Relaxed structures: Hf3Bi on amorphous Al2O3

The learned potential PET-MAD made the oxide and the electrode by melting and quenching. DFT then relaxed the atoms toward forces of 0.1 eV/Å.

A periodic stack of oxide and electrode (Al58Bi12Hf35O87), relaxed in r2SCAN:
192
Lattice="10.5 0 0 0 10.5 0 0 0 27.3043" pbc="T T T"
O 9.037 2.645 0.144
Al 2.695 6.433 0.067
Al 1.699 3.224 0.316
O 1.031 6.866 0.359
O 6.64 6.881 0.353
O 9.155 8.581 0.516
Al 8.582 10.343 0.472
Al 4.927 1.438 0.592
O 3.456 2.524 0.551
O 9.233 6.026 0.614
O 1.022 1.569 1.137
O 0.324 4.095 1.163
Al 5.397 5.928 1.21
Al 7.74 7.863 1.306
O 2.619 9.428 1.413
O 3.784 6.557 1.545
O 7.145 9.49 1.499
Al 0.172 5.805 1.756
Al 9.443 2.521 1.909
O 8.811 0.808 1.967
O 6.001 1.478 2.001
O 8.116 3.577 2.542
O 6.031 5.082 2.585
Al 7.094 0.162 2.8
Al 1.098 1.156 2.845
O 1.364 6.437 2.928
O 7.55 7.11 2.868
Al 6.702 2.669 3.143
Al 2.416 9.559 3.073
Al 7.884 5.289 3.203
Al 3.073 6.631 3.163
O 9.633 5.683 3.321
O 0.115 2.471 3.433
O 0.638 9.997 3.38
O 2.738 0.81 3.508
O 3.536 5.171 3.982
O 3.054 8.22 3.971
O 6.15 9.55 4.039
O 7.469 1.359 4.123
O 5.407 3.143 4.165
Al 5.337 4.946 4.337
Al 6.811 7.876 4.263
Al 0.358 6.352 4.423
O 5.53 6.747 4.779
O 7.318 4.873 4.854
Al 0.404 3.222 5.066
Al 0.298 9.62 5.097
Al 2.787 1.098 5.302
O 0.983 4.928 5.287
O 0.672 7.883 5.268
O 8.023 7.992 5.444
O 2.019 2.647 5.517
Al 2.826 4.82 5.644
O 1.946 10.06 5.734
Al 5.502 10.119 5.67
O 4.501 1.119 5.801
Al 8.126 1.373 5.79
O 9.333 2.908 5.845
Al 2.568 8.306 5.808
Al 5.291 2.743 5.887
O 9.43 10.413 5.871
O 4.484 4.288 6.154
O 3.103 6.588 6.171
O 4.415 8.823 6.218
Al 8.023 4.11 6.299
Al 4.809 7.082 6.346
O 6.949 2.671 6.477
O 7.015 10.486 6.513
Al 8.255 9.209 6.613
O 8.393 5.247 7.614
O 5.72 6.76 7.8
O 8.341 8.265 8.091
Al 7.438 6.656 8.402
Bi 1.615 7.839 8.796
Bi 0.979 1.041 8.912
Bi 2.169 4.413 9.193
Hf 4.465 6.843 9.538
Hf 9.345 4.946 9.634
Bi 6.585 3.525 9.784
Hf 9.388 8.213 9.864
Bi 4.586 9.742 10.15
Hf 3.272 1.729 10.746
Hf 9.534 0.85 11.146
Hf 1.799 9.538 11.34
Hf 7.184 6.296 11.382
Hf 1.333 6.42 11.627
Hf 4.152 4.595 11.665
Hf 7.014 9.524 11.653
Hf 0.894 3.252 11.786
Hf 8.49 3.605 12.336
Hf 5.949 2.197 12.38
Hf 4.36 7.335 12.574
Hf 9.692 8.898 12.798
Hf 4.38 10.23 13.443
Hf 3.135 2.566 13.621
Hf 0.887 0.633 13.672
Hf 9.479 6.031 13.711
Hf 8.312 0.96 13.879
Hf 7.055 7.849 13.976
Hf 5.843 5.09 14.099
Hf 1.941 8.326 14.211
Hf 2.636 5.435 14.394
Hf 0.21 3.385 14.634
Bi 5.494 1.933 15.324
Hf 7.993 3.662 15.491
Hf 4.581 7.931 15.579
Hf 9.897 8.984 15.899
Hf 2.784 0.026 16.105
Hf 6.956 9.982 16.172
Bi 0.052 5.901 16.502
Hf 9.778 1.324 16.562
Hf 7.586 6.99 16.603
Bi 2.124 2.931 16.869
Bi 4.934 5.318 17.044
Hf 2.087 7.683 17.483
Hf 4.807 2.484 18.313
Bi 4.602 9.725 18.294
Bi 0.889 10.223 18.479
Bi 7.621 1.52 18.646
Hf 8.588 9.047 18.753
Al 6.931 6.595 19.463
O 2.077 7.044 19.537
O 4.91 2.989 20.158
O 5.298 6.699 20.225
O 9.652 8.028 20.233
O 7.067 8.484 20.16
Al 3.567 6.698 20.462
Al 0.701 7.338 20.68
O 7.918 6.122 20.886
Al 5.525 8.429 21.171
Al 7.229 0.42 21.278
O 0.254 5.7 21.452
O 3.822 8.134 21.544
Al 8.284 8.124 21.496
Al 5.732 3.142 21.672
O 5.556 10.232 21.741
O 2.904 5.757 21.829
O 8.407 9.856 21.933
O 7.196 2.075 22.023
Al 9.079 5.543 22.003
O 1.241 8.101 22.179
O 6.012 4.58 22.533
O 6.579 7.747 22.62
Al 1.463 5.229 22.674
O 4.629 2.259 22.82
O 9.16 4.104 22.939
O 9.078 7.263 22.913
Al 2.862 7.414 22.883
Al 4.491 0.374 22.986
Al 5.917 6.138 23.194
Al 8.275 2.689 23.314
O 1.536 3.581 23.408
O 2.743 0.881 23.453
Al 3.007 2.638 23.602
Al 0.163 7.755 23.718
O 4.343 6.602 23.882
O 1.49 6.506 23.954
O 3.34 8.93 24.001
O 9.641 1.764 24.141
O 0.383 9.579 24.139
Al 7.764 7.897 24.312
Al 2.046 10.054 24.369
O 5.364 0.564 24.526
O 7.022 6.241 24.648
Al 9.477 0.033 24.725
Al 5.463 2.33 24.698
O 7.18 2.666 24.694
Al 0.232 3.178 24.686
O 7.95 9.676 24.676
O 3.938 3.241 24.963
Al 4.409 7.9 25.016
O 9.556 7.569 25.25
O 5.991 8.447 25.393
O 10.186 4.51 25.586
Al 6.365 10.134 25.686
O 1.235 2.38 26.008
O 2.162 10.291 26.132
Al 6.691 5.734 26.271
O 9.898 0.148 26.48
Al 7.477 2.546 26.525
O 3.448 7.794 26.491
O 5.618 2.55 26.639
O 7.37 0.704 26.71
Al 4.099 3.751 26.66
O 7.598 4.36 26.691
Al 0.927 0.839 26.836
O 5.082 5.203 26.889
Al 10.002 7.341 26.901
O 2.589 4.701 27.026
Al 9.351 4.394 27.072
O 4.818 10.373 27.086
Al 3.336 9.453 27.201

A periodic stack of oxide and electrode (Al58Bi12Hf35O87), relaxed in r2SCAN:
192
Lattice="10.5 0 0 0 10.5 0 0 0 26.7274" pbc="T T T"
O 4.938 0.825 0.043
O 2.317 1.688 0.114
O 7.139 2.432 0.283
O 2.159 9.75 0.436
Al 8.212 1.063 0.547
O 6.749 7.467 0.563
Al 2.032 7.916 0.782
Al 10.468 9.959 0.938
O 0.16 3.07 1.125
O 3.958 7.897 1.113
O 5.078 3.559 1.214
Al 6.89 4.095 1.184
Al 1.287 4.561 1.327
Al 2.416 0.714 1.539
O 2.052 6.306 1.634
O 0.385 8.263 1.627
O 8.907 0.217 1.952
O 10.248 5.257 2.065
O 0.881 0.418 2.296
Al 7.081 7.147 2.321
Al 9.594 3.632 2.409
O 6.538 5.493 2.371
O 7.861 3.505 2.522
Al 4.033 3.268 2.604
O 2.491 4.14 2.726
Al 10.352 6.923 2.681
O 3.586 1.486 2.762
Al 4.307 8.03 2.82
O 6.015 8.335 3.133
O 8.64 7.226 3.157
Al 9.979 0.743 3.331
Al 2.433 5.837 3.275
O 3.485 9.33 3.682
O 9.904 2.506 3.769
O 3.925 6.576 3.835
Al 6.937 4.453 3.937
O 4.985 3.777 4.027
O 1.016 6.556 4.01
Al 4.001 0.481 4.156
O 8.753 4.94 4.645
O 5.752 0.34 4.7
O 9.815 10.258 4.694
Al 6.202 9.096 4.778
O 6.585 6.041 4.94
Al 8.309 6.718 4.965
O 7.292 2.952 5.062
Al 9.048 3.271 5.167
Al 4.953 6.505 5.381
O 7.67 8.511 5.397
O 2.592 2.918 5.613
Al 4.16 3.697 5.609
Al 3.176 8.937 5.565
O 3.153 0.221 5.719
O 4.868 8.27 5.67
Al 6.39 1.671 5.826
Al 0.856 6.646 5.822
O 9.749 7.388 5.842
Al 9.283 9.138 5.864
O 2.083 7.823 6.141
O 0.902 5.016 6.346
O 4.852 2.283 6.431
O 9.954 2.558 6.51
O 4.379 5.23 6.463
Al 1.121 3.358 6.605
Al 3.212 1.566 6.931
O 7.398 1.243 7.165
O 9.403 9.955 7.404
Al 9.223 1.27 7.67
O 1.857 2.323 7.846
Hf 4.838 5.333 8.655
Bi 6.476 7.689 9.05
Hf 6.781 1.385 9.196
Bi 3.957 0.099 9.301
Hf 9.02 9.472 9.433
Bi 0.671 7.131 9.481
Hf 1.812 2.452 9.908
Bi 7.674 4.25 10.002
Hf 9.528 1.591 10.558
Hf 4.788 3.178 10.747
Hf 2.752 5.132 10.806
Hf 3.438 8.041 10.937
Hf 1.109 10.026 10.973
Hf 8.575 7.089 11.275
Hf 10.406 4.578 11.356
Hf 6.305 9.644 11.407
Hf 5.532 6.106 11.619
Hf 7.023 1.946 12.231
Hf 4.034 0.759 12.479
Hf 0.763 7.478 12.534
Hf 9.041 9.821 12.767
Hf 2.058 2.902 13.07
Hf 7.716 4.995 13.315
Bi 9.663 2.349 13.439
Hf 3.268 5.867 13.528
Hf 5.043 3.41 13.798
Bi 6.905 7.938 13.757
Hf 3.973 8.678 13.845
Hf 1.313 10.311 13.901
Hf 0.124 4.911 14.531
Hf 6.268 0.372 14.562
Hf 3.329 1.152 15.424
Hf 8.985 6.973 15.531
Hf 5.718 5.922 15.572
Bi 1.497 7.414 15.568
Hf 8.072 3.487 15.726
Hf 2.753 4.263 15.839
Hf 0.662 2.165 16.048
Bi 9.096 10.456 16.091
Bi 5.387 2.874 16.818
Bi 4.63 8.919 16.767
Hf 1.528 9.935 17.249
Hf 7.359 8.502 17.427
Hf 10.414 4.327 17.846
Bi 7.722 5.612 17.939
Hf 2.718 2.6 18.328
Bi 2.336 5.637 18.616
Al 3.662 10.397 19.027
O 1.879 9.921 19.409
O 7.328 1.077 19.544
O 7.567 8.573 19.507
O 4.337 1.501 19.603
O 9.794 3.502 19.817
Al 8.653 2.174 20.115
O 9.72 0.754 20.166
O 4.8 9.72 20.282
Al 8.349 10.006 20.272
O 2.104 2.26 20.35
Al 7.224 6.93 20.354
Al 5.883 0.695 20.55
Al 0.583 10.235 20.569
Al 0.85 3.444 20.736
O 5.402 6.961 20.718
O 4.084 4.165 20.878
O 9.807 8.989 21.02
Al 3.771 2.414 21.121
O 7.041 5.088 21.143
Al 5.31 5.284 21.307
Al 4.624 8.383 21.368
O 1.496 4.742 21.745
O 7.291 10.377 21.672
O 8.05 2.55 21.827
O 5.272 1.675 21.906
O 7.847 7.374 22.014
Al 8.008 4.261 22.349
O 3.148 8.472 22.33
O 1.102 10.447 22.272
O 0.296 2.727 22.362
Al 9.304 8.238 22.514
Al 3.087 4.53 22.573
Al 7.643 1.118 22.88
O 3.336 2.779 22.875
O 5.476 8.716 22.904
O 4.714 5.337 23.006
Al 1.647 8.95 23.041
O 9.438 5.011 23.081
Al 0.36 1.274 23.261
Al 0.548 4.274 23.314
O 0.294 7.884 23.428
Al 6.915 7.924 23.451
O 9.21 0.733 23.702
Al 4.779 1.968 23.659
Al 4.064 9.206 23.933
O 7.242 4.285 23.966
O 2.091 5.041 24.013
O 8.351 8.824 23.98
O 6.423 1.101 24.164
O 4.021 0.487 24.364
Al 5.609 4.998 24.537
O 2.365 9.271 24.589
O 1.26 1.363 24.729
O 6.592 6.711 24.707
Al 8.821 4.633 24.881
O 5.017 3.279 25.017
O 10.26 3.601 24.999
Al 0.139 7.558 25.216
Al 9.01 10.162 25.155
O 9.323 6.395 25.437
O 5.091 8.878 25.408
Al 2.518 0.366 25.54
Al 5.872 0.019 25.552
Al 2.612 5.528 25.599
O 4.377 5.967 25.742
O 1.67 7.049 25.943
O 10.123 9.043 26.003
Al 7.709 6.622 26.087
Al 0.743 2.522 26.179
O 7.536 10.299 26.177
O 9.825 0.945 26.447
O 1.942 4.225 26.504
O 7.618 4.915 26.479
Al 5.061 7.481 26.482
Al 5.367 2.468 26.576

A periodic stack of oxide and electrode (Al58Bi12Hf35O87), relaxed in r2SCAN:
192
Lattice="10.5 0 0 0 10.5 0 0 0 27.8858" pbc="T T T"
O 3.41 1.376 0.008
O 8.643 8.398 0.206
O 6.284 0.125 0.448
O 6.058 7.475 0.428
O 0.383 10.49 0.386
O 8.42 1.81 0.55
Al 6.907 8.949 0.75
Al 6.81 5.962 0.81
Al 9.695 7.167 0.991
Al 9.911 1.137 1.165
Al 3.739 6.064 1.4
Al 2.489 1.479 1.567
O 5.377 5.177 1.622
Al 2.174 8.758 1.599
O 8.296 6.342 1.829
Al 7.282 0.923 1.905
O 0.702 7.64 1.895
O 0.764 1.868 2.144
O 3.281 2.886 2.071
O 3.511 7.698 2.286
O 6.315 2.285 2.373
O 2.475 5.326 2.443
O 7.124 9.57 2.411
O 2.554 10.36 2.365
O 9.025 0.755 2.679
Al 5.783 3.842 2.864
Al 1.229 6.371 3.147
Al 2.829 3.767 3.472
O 10.203 5.51 3.498
Al 10.364 1.316 3.636
Al 8.421 5.915 3.567
O 7.221 4.543 3.804
Al 2.572 0.271 4.113
O 4.475 4.244 4.051
Al 3.811 7.832 4.127
Al 7.085 9.006 4.066
O 8.258 7.576 4.285
O 1.893 7.411 4.409
O 5.666 7.956 4.355
O 2.985 1.945 4.51
O 0.829 0.094 4.553
O 9.997 2.665 4.64
O 1.688 4.454 4.757
O 3.582 9.514 4.767
Al 10.375 4.386 4.94
O 7.191 10.395 5.125
Al 7.225 4.072 5.613
Al 4.491 4.972 5.65
O 8.861 5.367 5.587
O 4.009 6.649 5.553
O 5.803 2.567 5.722
Al 4.061 2.215 5.926
Al 8.764 7.204 5.961
Al 5.707 7.257 6.042
O 10.262 8.141 6.148
Al 6.943 1.225 6.222
O 6.116 5.387 6.176
Al 1.492 7.47 6.156
Al 0.416 9.859 6.195
Al 9.82 2.283 6.45
O 8.101 2.659 6.379
O 3.51 3.822 6.602
Al 1.861 4.465 6.598
Al 3.671 9.668 6.579
O 0.308 3.69 6.762
O 7.32 7.785 6.798
O 1.976 9.099 6.766
O 10.126 0.677 6.917
O 3.87 0.822 6.88
O 1.635 6.077 7.114
O 5.006 8.631 7.067
O 6.86 0.372 7.811
Al 6.558 9.079 7.878
Bi 9.461 5.978 9.374
Bi 7.814 3.348 9.632
Bi 4.671 5.734 9.739
Bi 10.197 8.958 9.888
Hf 6.967 0.378 9.959
Bi 3.911 0.604 10.228
Hf 7.375 8.008 10.481
Hf 1.798 6.52 10.819
Hf 5.181 3.093 10.951
Bi 0.037 1.443 11.12
Hf 4.531 8.294 11.142
Hf 10.216 4.301 11.784
Hf 1.883 9.51 11.784
Hf 7.054 5.267 11.938
Hf 2.462 2.971 12.122
Hf 9.638 7.114 12.384
Hf 7.774 2.359 12.522
Hf 8.725 9.977 12.68
Hf 3.936 5.561 12.858
Hf 5.66 0.243 12.959
Hf 6.67 7.854 13.293
Bi 2.898 0.856 13.975
Hf 5.094 3.141 13.965
Hf 1.031 5.8 14.108
Hf 3.78 8.36 14.1
Hf 10.416 1.824 14.259
Hf 8.87 4.423 14.413
Bi 0.679 8.877 14.374
Hf 6.126 5.774 15.159
Hf 2.231 3.353 15.437
Hf 7.3 1.957 15.505
Hf 8.921 7.115 15.495
Hf 3.3 6.063 15.895
Hf 9.068 10.167 15.941
Hf 6.241 8.952 16.003
Hf 4.638 0.833 16.248
Hf 1.702 0.521 16.747
Hf 0.229 5.095 16.971
Hf 4.797 3.72 17.119
Hf 0.673 7.965 17.279
Hf 9.739 2.085 17.413
Bi 7.777 4.523 17.449
Bi 3.622 8.74 17.61
Hf 7.183 0.656 18.11
Bi 8.179 8.199 18.252
Bi 2.016 2.925 18.603
Hf 2.805 5.814 18.751
O 8.617 1.655 19.267
Al 8.448 9.59 20.568
O 3.097 6.243 20.722
Al 8.169 2.066 20.901
O 10.182 9.242 21.02
O 7.438 0.411 21.335
O 6.959 3.267 21.304
O 2.557 9.294 21.323
O 4.804 1.247 21.409
O 6.726 5.787 21.439
O 5.298 8.589 21.367
O 1.39 1.481 21.541
Al 3.552 7.898 21.459
O 9.579 5.92 21.6
O 9.387 3.108 21.667
Al 1.095 10.104 21.695
O 3.705 3.503 21.803
Al 8.124 4.777 21.783
Al 9.701 7.653 21.845
O 8.037 8.3 21.775
Al 3.133 1.751 21.855
Al 6.534 7.394 21.936
Al 5.75 10.296 21.878
Al 5.405 2.907 21.974
Al 0.503 2.922 22.318
Al 2.995 5.173 22.427
O 1.222 4.585 22.61
O 3.553 6.983 22.964
Al 10.299 5.564 23.401
O 0.076 7.374 23.392
O 0.676 10 23.395
O 3.079 1.135 23.526
O 8.444 5.054 23.586
O 5.522 10.223 23.606
O 5.575 2.602 23.716
O 6.276 7.236 23.703
O 0.53 2.327 23.983
O 3.821 4.9 24.066
Al 4.653 6.518 24.321
Al 1.542 0.721 24.378
Al 4.634 1.168 24.443
Al 7.329 6.044 24.544
Al 0.903 8.484 24.582
Al 4.975 3.803 24.923
Al 5.679 9.248 25.148
O 0.116 5.033 25.166
O 5.93 5.25 25.223
O 2.111 9.68 25.319
Al 0.302 3.176 25.548
O 4.509 7.878 25.525
O 3.898 2.567 25.551
O 1.78 7.104 25.568
O 8.452 6.657 25.755
O 7.244 9.137 25.801
O 4.897 0.175 25.908
O 10.279 8.992 25.921
O 1.246 1.398 26.101
O 9.214 3.362 26.335
Al 8.671 8.384 26.3
Al 9.185 5.205 26.554
Al 1.43 5.674 26.622
Al 3.077 7.811 26.568
Al 2.635 2.396 26.692
O 1.646 3.851 26.689
O 6.165 2.552 26.826
Al 1.12 9.979 26.816
Al 5.233 1.139 27.348
Al 7.75 3.014 27.344
O 7.71 4.811 27.65
O 10.391 6.03 27.626
O 3.01 6.266 27.624
O 2.376 8.93 27.747

A periodic stack of oxide and electrode (Al58Bi12Hf35O87), relaxed in r2SCAN:
192
Lattice="10.5 0 0 0 10.5 0 0 0 27.3808" pbc="T T T"
O 8.125 3.082 0.084
O 9.134 5.708 0.073
O 8.377 0.338 0.218
Al 5.061 5.102 0.417
Al 7.86 6.928 0.613
O 5.445 3.277 0.672
O 6.085 6.467 0.681
O 4.785 0.604 1.017
O 3.394 5.411 1.048
O 3.929 8.409 1.149
Al 3.13 10.096 1.23
Al 0.993 2.044 1.334
O 0.925 6.41 1.334
Al 7.06 3.142 1.522
Al 2.405 7.503 1.545
O 7.218 8.499 1.5
O 1.865 3.545 1.613
Al 8.714 0.649 1.882
O 2.397 1.098 1.929
Al 5.539 7.962 1.921
O 1.681 9.098 2.078
O 7.187 1.481 2.328
O 8.606 6.636 2.294
O 10.107 1.68 2.388
Al 5.611 0.67 2.599
Al 2.365 5.057 2.588
O 9.332 9.678 2.558
O 6.97 4.387 2.667
Al 10.288 6.234 2.721
Al 8.296 8.295 2.92
Al 3.035 2.357 3.112
O 2.8 6.812 3.148
O 5.496 9.503 3.071
Al 0.409 9.228 3.341
O 5.662 6.98 3.401
O 3.539 4.05 3.491
O 0.795 5.095 3.643
O 4.586 1.621 3.664
Al 6.713 5.647 3.832
O 10.172 7.67 3.814
Al 0.051 1.541 4.14
O 1.697 2.156 4.25
O 7.691 8.338 4.59
Al 5.984 8.985 4.723
O 0.271 10.36 4.66
Al 3.303 7.285 4.795
O 9.141 2.156 4.967
O 8.104 5.726 5.034
Al 4.131 4.421 5.139
O 6.282 0.175 5.342
O 5.798 4.927 5.258
Al 1.155 5.167 5.427
Al 9.116 7.255 5.394
Al 4.938 1.539 5.499
O 2.934 5.677 5.525
O 4.486 8.439 5.539
O 2.048 8.253 5.601
Al 7.7 1.239 5.835
O 6.506 2.542 5.87
O 3.361 0.608 5.967
Al 2.173 2.133 6.027
O 3.801 2.952 5.996
Al 7.347 4.184 5.96
O 0.092 6.358 6.086
O 1.001 3.671 6.268
O 9.721 8.584 6.481
Al 3.056 9.476 6.525
Al 9.942 2.733 6.631
Al 10.312 10.305 6.571
O 0.689 1.391 6.699
Al 0.796 7.832 6.875
O 8.811 0.648 6.99
O 8.619 3.766 7.045
O 1.354 9.526 7.57
Bi 4.402 0.068 9.089
Bi 1.723 6.631 9.157
Hf 1.665 9.613 9.822
Bi 0.101 1.635 9.94
Bi 5.523 3.147 10.131
Bi 9.164 5.936 10.403
Bi 6.952 9.049 10.616
Hf 1.003 4.279 10.851
Hf 8.33 3.1 11.262
Hf 3.042 1.739 11.357
Bi 3.982 5.829 11.435
Hf 4.18 8.952 11.802
Hf 9.146 10.427 12
Hf 6.787 6.464 12.082
Hf 1.324 7.254 12.086
Hf 5.808 0.994 12.21
Hf 0.3 2.224 13.064
Hf 1.743 9.99 13.097
Hf 5.453 3.926 13.419
Hf 9.739 4.953 13.423
Hf 2.181 4.693 13.607
Bi 9.536 8.002 13.745
Hf 7.853 1.998 13.937
Hf 6.864 9.093 13.988
Hf 4.536 7.046 14.233
Hf 3.03 2.09 14.453
Hf 4.446 10.16 14.747
Hf 9.748 0.331 15.147
Hf 7.208 5.777 15.133
Hf 1.212 6.811 15.403
Hf 0.612 3.487 15.899
Hf 3.913 4.864 16.04
Hf 5.45 2.286 16.156
Hf 1.862 10.467 16.23
Hf 8.338 2.968 16.671
Hf 7.273 0.333 16.893
Hf 6.26 7.896 16.941
Hf 9.201 8.496 16.858
Bi 3.355 8.078 17.076
Bi 2.767 2.322 17.788
Hf 9.152 5.848 17.779
Bi 6.284 4.872 18.015
Hf 10.013 0.674 18.101
Bi 1.66 5.359 18.098
Hf 4.547 10.472 18.571
Hf 7.507 9.364 19.248
Hf 6.622 2.022 19.326
O 9.576 6.228 19.738
Al 9.961 8.013 19.769
O 0.157 0.779 20.206
O 3.187 0.12 20.422
O 1.042 8.429 20.698
Al 1.477 10.185 20.687
O 8.588 8.607 20.904
Al 4.146 1.639 20.962
O 7.96 2.057 21.002
Al 9.731 5.118 21.076
Al 9.695 1.878 21.204
O 5.481 3.037 21.235
O 0.011 3.458 21.256
O 7.982 4.639 21.308
O 1.17 5.748 21.378
O 2.997 3.085 21.583
Al 1.988 7.272 21.806
O 6.342 7.26 21.769
Al 1.586 4.097 21.881
Al 7.064 3.323 22.049
O 3.547 8.246 22.078
Al 4.4 4.092 22.24
O 3.753 5.701 22.158
Al 7.526 8.521 22.338
Al 7.553 5.981 22.512
O 9.388 6.075 22.542
O 1.692 10.451 22.482
Al 4.792 7.029 22.621
O 4.378 0.873 22.717
Al 3.389 9.896 22.752
O 9.68 1.146 22.883
O 7.124 10.059 22.885
O 6.298 4.799 23.059
O 6.913 2.212 23.517
O 1.306 7.473 23.542
Al 8.023 0.825 23.57
O 1.114 4.48 23.568
Al 0.672 0.68 23.717
Al 0.199 6.062 23.668
O 7.744 7.445 23.75
O 4.5 3.48 23.948
Al 5.201 1.869 23.955
O 5.189 6.766 24.385
O 3.377 9.299 24.473
O 1.32 2.033 24.682
Al 5.376 4.95 24.757
Al 0.58 3.68 25.037
Al 1.726 8.513 25.001
O 0.893 10.104 25.097
O 9.981 5.648 25.204
Al 6.783 7.311 25.226
O 8.345 0.494 25.273
O 9.407 3.151 25.394
O 5.012 1.142 25.592
O 6.989 5.352 25.628
Al 4.424 9.902 25.773
O 5.998 9.119 25.868
Al 1.731 1.021 26.141
Al 8.566 4.606 26.157
O 4.314 4.735 26.235
O 1.407 7.498 26.379
Al 7.668 9.688 26.412
Al 9.008 1.741 26.525
O 1.247 4.537 26.479
O 8.042 7.932 26.453
Al 0.345 6.129 26.825
O 2.931 10.276 26.809
O 2.939 2.385 26.859
O 0.322 1.528 27.165
Al 4.606 1.916 27.197
Al 2.747 4.144 27.228

A periodic stack of oxide and electrode (Al58Bi12Hf35O87), relaxed in r2SCAN:
192
Lattice="10.5 0 0 0 10.5 0 0 0 26.3565" pbc="T T T"
O 7.663 8.731 0.16
Al 10.065 3.64 0.479
O 1.994 6.224 0.549
O 7.068 5.984 0.748
Al 0.351 6.642 0.762
O 1.365 3.507 1.127
O 4.451 2.035 1.222
O 4.26 4.908 1.174
O 9.237 2.209 1.275
O 6.692 3.508 1.407
O 9.975 5.208 1.423
O 2.581 9.836 1.382
Al 5.051 0.226 1.541
O 6.833 0.525 1.531
Al 10.077 0.652 1.654
Al 7.568 2.068 1.863
Al 2.921 5.798 1.948
Al 7.397 9.309 1.86
Al 5.027 3.501 2.03
O 0.368 7.967 1.972
O 5.612 8.934 2
O 1.007 1.33 2.322
Al 1.93 8.604 2.447
Al 7.111 6.176 2.532
O 9.092 9.901 2.453
O 3.202 7.426 2.684
O 7.905 7.753 2.724
Al 2.525 0.616 2.941
Al 1.486 3.142 2.879
O 4.305 0.344 3.193
Al 9.697 4.97 3.175
Al 4.831 7.921 3.214
O 2.269 4.889 3.34
Al 9.55 8.164 3.263
O 7.972 4.878 3.386
O 5.601 6.346 3.424
O 7.624 2.167 3.575
O 5.452 3.711 3.74
O 2.675 2.21 3.794
O 10.486 3.528 3.803
O 1.667 9.743 3.781
O 10.01 6.481 3.863
Al 7.248 3.702 4.54
O 4.787 8.823 4.742
Al 5.003 0.101 4.822
Al 4.963 5.009 4.884
O 9.847 0.827 5.037
Al 8.08 1.202 4.993
O 9.946 8.58 4.976
Al 2.404 5.376 5.17
Al 0.512 9.948 5.189
O 6.642 0.338 5.256
Al 10.242 2.591 5.369
O 3.873 6.411 5.356
Al 2.876 2.417 5.552
O 3.539 4.044 5.617
Al 10.104 6.843 5.62
O 8.494 2.877 5.696
O 6.463 4.79 5.815
O 3.793 0.876 5.96
O 1.113 6.095 5.973
O 1.259 2.574 6.141
Al 4.588 7.797 6.139
O 8.761 6.308 6.513
O 1.545 9.791 6.512
O 6.049 7.285 6.944
Al 7.198 5.913 7.059
Al 3.03 10.237 7.198
O 4.139 8.868 7.469
Hf 5.758 8.118 8.846
Bi 7.105 0.449 8.867
Bi 4.296 2.613 9.083
Bi 1.891 5.698 9.338
Bi 1.379 0.309 9.382
Bi 9.297 8.327 9.626
Bi 9.178 3.664 9.854
Hf 4.652 5.26 10.189
Hf 7.472 5.972 10.447
Hf 4.318 0.053 10.515
Hf 1.503 3.035 10.731
Hf 2.005 8.213 10.973
Hf 6.663 2.517 11.13
Hf 9.552 0.898 11.251
Hf 10.485 5.876 11.6
Hf 7.133 9.665 11.587
Hf 4.886 7.687 11.792
Hf 1.796 0.425 12.44
Hf 3.912 2.635 12.377
Hf 2.824 5.606 12.742
Hf 10.135 8.729 12.824
Hf 5.792 4.773 12.94
Hf 8.882 3.747 13.115
Bi 7.936 6.803 13.251
Hf 4.691 10.272 13.395
Hf 1.241 3.252 13.78
Hf 2.291 8.523 14.226
Hf 6.761 2.096 14.322
Hf 9.903 0.755 14.411
Hf 7.48 9.627 14.557
Hf 0.181 5.829 14.707
Hf 5.155 7.425 14.797
Hf 2.492 1.058 15.386
Hf 4.169 3.636 15.412
Hf 7.192 5.068 15.613
Hf 9.464 3.18 15.977
Hf 10.203 8.7 16.053
Hf 5.18 10.466 16.207
Bi 2.897 6.237 16.26
Bi 6.945 7.985 17.084
Hf 8.064 0.223 17.294
Bi 6.494 2.826 17.416
Bi 9.623 5.912 17.469
Hf 2.912 9.163 17.509
Bi 0.413 0.845 17.588
Hf 1.47 4.056 17.833
Hf 3.806 1.785 18.073
O 2.759 3.042 19.205
O 3.679 8.525 19.305
Al 2.703 6.164 19.466
Al 5.269 9.525 19.534
O 7.166 10.435 19.648
O 0.273 3.783 19.822
Al 8.893 4.692 19.885
O 7.268 5.317 19.931
O 6.285 7.999 20.039
O 9.495 8.524 20.109
O 8.373 2.903 20.194
Al 7.844 8.864 20.312
O 1.752 7.366 20.399
O 4.201 5.906 20.483
Al 5.976 6.272 20.473
Al 7.316 1.498 20.606
Al 1.798 3.16 20.69
O 0.819 1.528 20.759
Al 0.066 7.469 20.911
Al 9.789 2.276 21.052
O 9.809 5.846 21.059
Al 3.189 8.515 21.066
O 4.66 9.78 21.273
O 5.824 1.705 21.468
O 8.74 0.899 21.622
O 2.865 2.17 21.842
O 1.993 4.738 21.783
O 2.06 9.624 21.846
Al 1.746 0.821 22.02
O 7.705 8.868 22.102
Al 0.283 4.973 22.239
Al 3.524 5.587 22.345
O 6.258 6.26 22.319
Al 4.5 2.427 22.359
O 3.453 7.428 22.442
O 10.208 3.307 22.454
O 4.748 4.147 22.559
O 0.281 7.706 22.777
Al 5.356 10.395 22.857
Al 8.496 10.264 22.959
Al 6.706 7.791 23.06
O 7.594 3.544 23.322
Al 6.277 4.724 23.258
Al 1.271 9.094 23.37
O 0.835 0.378 23.495
O 6.955 0.375 23.558
O 4.526 1.282 23.738
O 5.349 8.745 23.657
O 9.993 5.392 23.783
Al 9.386 3.628 24.077
Al 9.564 7.104 24.068
O 9.365 9.256 24.121
Al 7.356 1.958 24.185
O 3.423 5.864 24.188
Al 3.909 7.67 24.227
O 9.083 1.666 24.34
O 7.708 7.135 24.379
O 2.52 8.893 24.701
Al 0.207 1.158 24.98
O 5.934 4.936 24.989
O 0.43 3.038 25.239
O 3.63 3.394 25.42
O 6.382 2.43 25.513
Al 4.706 1.861 25.601
Al 4.242 5.243 25.636
O 1.976 1.134 25.701
O 8.701 4.058 25.726
O 4.911 7.17 25.706
O 10.086 7.473 25.76
Al 6.685 7.281 25.947
Al 9.255 9.073 25.854
Al 2.081 2.877 26.012
Al 2.853 10.122 26.014
O 4.54 0.093 26.125
Al 7.035 4.279 26.222
O 10.174 0.001 26.335
